Relaxed crystal structures

TaCo3 (R-3m), relaxed in PBE:
{"group": "R-3m", "cell": {"a": 5.157, "c": 18.753}, "sites": [["Ta", "3a", 0, 0, 0], ["Ta", "6c", 0, 0, 0.2185], ["Co", "9e", 0.5, 0, 0], ["Co", "18h", 0.1759, 0.8241, 0.1101]]}

ScCo2Al (Fm-3m), relaxed in PBE:
{"group": "Fm-3m", "cell": {"a": 5.967}, "sites": [["Co", "8c", 0.25, 0.25, 0.25], ["Sc", "4a", 0, 0, 0], ["Al", "4b", 0.5, 0.5, 0.5]]}

Ti3Co5Al3 (P3m1), relaxed in PBE:
{"group": "P3m1", "cell": {"a": 4.087, "c": 9.965}, "sites": [["Ti", "1b", "1/3", "2/3", 0.08], ["Co", "1c", "2/3", "1/3", 0.1787], ["Al", "1a", 0, 0, 0.2473], ["Co", "1b", "1/3", "2/3", 0.3403], ["Ti", "1c", "2/3", "1/3", 0.423], ["Co", "1a", 0, 0, 0.508], ["Al", "1b", "1/3", "2/3", 0.5897], ["Co", "1c", "2/3", "1/3", 0.6729], ["Ti", "1a", 0, 0, 0.77], ["Co", "1b", "1/3", "2/3", 0.833], ["Al", "1c", "2/3", "1/3", 0.9292]]}

Ti3Co5Ga3 (P3m1), relaxed in PBE:
{"group": "P3m1", "cell": {"a": 4.087, "c": 9.949}, "sites": [["Ti", "1b", "1/3", "2/3", 0.08], ["Co", "1c", "2/3", "1/3", 0.1801], ["Ga", "1a", 0, 0, 0.2471], ["Co", "1b", "1/3", "2/3", 0.3409], ["Ti", "1c", "2/3", "1/3", 0.4249], ["Co", "1a", 0, 0, 0.5094], ["Ga", "1b", "1/3", "2/3", 0.5905], ["Co", "1c", "2/3", "1/3", 0.6757], ["Ti", "1a", 0, 0, 0.7732], ["Co", "1b", "1/3", "2/3", 0.8342], ["Ga", "1c", "2/3", "1/3", 0.9316]]}

Ti3Co5Al3 (Imm2), relaxed in PBE:
{"group": "Imm2", "cell": {"a": 4.095, "b": 12.241, "c": 5.735}, "sites": [["Co", "4d", 0, 0.335, 0], ["Co", "2a", 0, 0, 0.5034], ["Co", "4d", 0, 0.3249, 0.4966], ["Ti", "2b", 0, 0.5, 0.2707], ["Ti", "4d", 0, 0.1583, 0.2364], ["Al", "2b", 0, 0.5, 0.7467], ["Al", "4d", 0, 0.1625, 0.753]]}

Co2Al2Si (P-4c2), relaxed in PBE:
{"group": "P-4c2", "cell": {"a": 5.515, "c": 8.392}, "sites": [["Co", "2b", 0.5, 0.5, 0.25], ["Co", "2c", 0, 0, 0], ["Co", "4i", 0, 0.5, 0.3481], ["Si", "4e", 0.1734, 0.1734, 0.25], ["Al", "8j", 0.3502, 0.2108, 0.9182]]}

Sc2Ti3Co9Al5 (R3m), relaxed in PBE:
{"group": "R3m", "cell": {"a": 4.143, "c": 50.536}, "sites": [["Ti", "3a", 0, 0, 0.3476], ["Co", "3a", 0, 0, 0.7005], ["Al", "3a", 0, 0, 0.0468], ["Co", "3a", 0, 0, 0.3986], ["Ti", "3a", 0, 0, 0.7482], ["Co", "3a", 0, 0, 0.0973], ["Al", "3a", 0, 0, 0.4479], ["Co", "3a", 0, 0, 0.7975], ["Sc", "3a", 0, 0, 0.149], ["Co", "3a", 0, 0, 0.4995], ["Al", "3a", 0, 0, 0.8501], ["Co", "3a", 0, 0, 0.2004], ["Sc", "3a", 0, 0, 0.5511], ["Co", "3a", 0, 0, 0.9028], ["Al", "3a", 0, 0, 0.2516], ["Co", "3a", 0, 0, 0.6022], ["Ti", "3a", 0, 0, 0.9537], ["Co", "3a", 0, 0, 0.2996], ["Al", "3a", 0, 0, 0.6515]]}

Zr3Co5Al3 (P3m1), relaxed in PBE:
{"group": "P3m1", "cell": {"a": 4.252, "c": 10.396}, "sites": [["Zr", "1b", "1/3", "2/3", 0.077], ["Co", "1c", "2/3", "1/3", 0.1749], ["Al", "1a", 0, 0, 0.2483], ["Co", "1b", "1/3", "2/3", 0.3363], ["Zr", "1c", "2/3", "1/3", 0.4205], ["Co", "1a", 0, 0, 0.5079], ["Al", "1b", "1/3", "2/3", 0.5879], ["Co", "1c", "2/3", "1/3", 0.6693], ["Zr", "1a", 0, 0, 0.7663], ["Co", "1b", "1/3", "2/3", 0.8289], ["Al", "1c", "2/3", "1/3", 0.9226]]}
